Relaxed structures: Fm-3m Al(111) on R-3c Ti2O3(0001)

3 cells of Al(111) on 1 of Ti2O3(0001), with [11-2] along [1-210]; the film is strained by +4.5% and +4.5% in the plane and −3.3% along its normal. The learned potential PET-MAD placed the film on the substrate, for up to three pairs of terminations. DFT then relaxed up to 6 Å on each side of the interface, with the rest of the substrate held and the rest of the film rigid, and the same atoms of each slab alone.

The interface (Al18O18Ti12), relaxed in r2SCAN+rVV10:
48
Lattice="5.09 0 0 -2.545 4.4081 0 0 0 40.32" pbc="T T F"
Ti 2.548 1.467 7.122
O -0.803 1.516 7.622
O 1.632 2.947 7.613
O -0.827 4.346 7.617
Ti 2.546 4.401 8.659
Ti 0.001 2.942 8.8
O 0.798 1.437 9.891
O -1.696 2.998 9.896
O 0.9 4.373 9.899
Ti 2.545 1.466 10.915
Ti 2.545 4.406 11.185
O 1.744 0.083 12.203
O 4.146 1.469 12.203
O 1.744 2.856 12.203
Ti 0 2.939 13.195
Ti 2.545 1.469 13.506
O 0.801 1.552 14.498
O -1.601 2.939 14.498
O 0.801 4.326 14.498
Ti 0 0 15.478
Ti 0 2.94 15.803
O 1.617 0.032 16.776
O 4.253 1.383 16.773
O 1.765 2.991 16.773
Ti 2.548 1.472 17.857
Ti 2.546 4.405 18.053
O 3.365 0.052 19.004
O 0.904 1.475 18.999
O 3.371 2.885 19.003
Ti 0.004 2.941 19.785
Al 0.842 1.469 22.111
Al -1.678 2.918 22.107
Al 0.838 4.377 22.117
Al 2.551 1.461 24.359
Al 0.003 2.922 24.39
Al 2.551 4.394 24.358
Al 4.241 1.44 26.622
Al 1.696 2.909 26.622
Al -0.85 4.378 26.622
Al 0.847 1.44 28.843
Al 3.392 2.909 28.843
Al 0.847 4.378 28.843
Al 2.548 1.437 31.055
Al 0.003 2.906 31.055
Al 2.548 4.375 31.055
Al 4.246 1.431 33.309
Al 1.701 2.901 33.309
Al -0.844 4.37 33.309

The strained slab of Fm-3m Al(111) alone (Al18), relaxed in r2SCAN+rVV10:
18
Lattice="5.09 0 0 -2.545 4.4081 0 0 0 25.6" pbc="T T F"
Al 3.406 0.003 7.151
Al 0.861 1.472 7.151
Al -1.684 2.941 7.151
Al 2.554 1.466 9.434
Al 0.009 2.936 9.434
Al -2.536 4.405 9.434
Al -0.841 1.464 11.69
Al 1.705 2.933 11.69
Al -0.841 4.402 11.69
Al 0.856 1.464 13.911
Al -1.689 2.933 13.911
Al 0.856 4.402 13.911
Al 2.557 1.46 16.122
Al 0.012 2.93 16.122
Al -2.533 4.399 16.122
Al -0.835 1.455 18.377
Al 1.71 2.925 18.377
Al -0.835 4.394 18.377
